Relaxed point defects in Zr2Pd2Au (Cmcm)

Each is one defect in a periodic cell, named by the atoms that it adds and removes. Nearby atoms may have rearranged, and its site needn't be the most stable one. Unless it was free, the lattice is the bulk crystal's, which may come from another functional.

One Pd vacancy (Au12Pd23Zr24), relaxed in r2SCAN:
59
Lattice="0 0 -9.8132 7.4938 7.471 0 7.4938 -7.471 0" pbc="T T T"
Au 7.595 -3.942 -8.587
Pd 4.55 -3.845 -8.587
Pd 2.963 -1.386 -8.587
Zr 5.798 -1.316 -8.587
Zr 9.189 -1.299 -8.587
Pd 11.993 -1.335 -8.587
Au 7.521 1.022 -8.587
Pd 4.525 1.123 -8.587
Zr 1.747 1.178 -8.587
Pd 10.468 1.163 -8.587
Zr 13.323 1.181 -8.587
Zr 9.16 3.65 -8.587
Zr 5.653 3.687 -8.587
Au 7.468 5.972 -8.587
Zr 9.214 -3.673 -6.157
Pd 10.46 -1.18 -6.159
Pd 2.987 1.372 -6.152
Au 7.485 3.946 -6.156
Au 7.507 -6.005 -6.128
Zr 5.806 -3.663 -6.135
Zr 1.692 -1.176 -6.144
Zr 13.286 -1.174 -6.134
Pd 4.519 -1.128 -6.138
Au 7.486 -1.022 -6.118
Zr 5.81 1.328 -6.138
Zr 9.205 1.311 -6.125
Pd 12.025 1.347 -6.14
Pd 4.507 3.843 -6.125
Pd 10.465 3.845 -6.141
Au 7.527 -3.955 -3.68
Pd 10.453 -3.85 -3.68
Pd 4.524 -3.849 -3.68
Pd 12.013 -1.366 -3.68
Pd 2.965 -1.35 -3.68
Zr 5.785 -1.317 -3.68
Zr 9.186 -1.332 -3.68
Au 7.5 1.014 -3.68
Pd 4.526 1.136 -3.68
Pd 10.476 1.116 -3.68
Zr 1.702 1.165 -3.68
Zr 13.296 1.178 -3.68
Zr 5.797 3.657 -3.68
Zr 9.186 3.662 -3.68
Au 7.491 6.004 -3.68
Au 7.507 -6.005 -1.232
Zr 5.806 -3.663 -1.225
Zr 9.214 -3.673 -1.203
Zr 1.692 -1.176 -1.216
Pd 10.46 -1.18 -1.201
Zr 13.286 -1.174 -1.226
Pd 4.519 -1.128 -1.222
Au 7.486 -1.022 -1.242
Zr 5.81 1.328 -1.222
Zr 9.205 1.311 -1.235
Pd 12.025 1.347 -1.22
Pd 2.987 1.372 -1.208
Pd 4.507 3.843 -1.235
Pd 10.465 3.845 -1.219
Au 7.485 3.946 -1.204
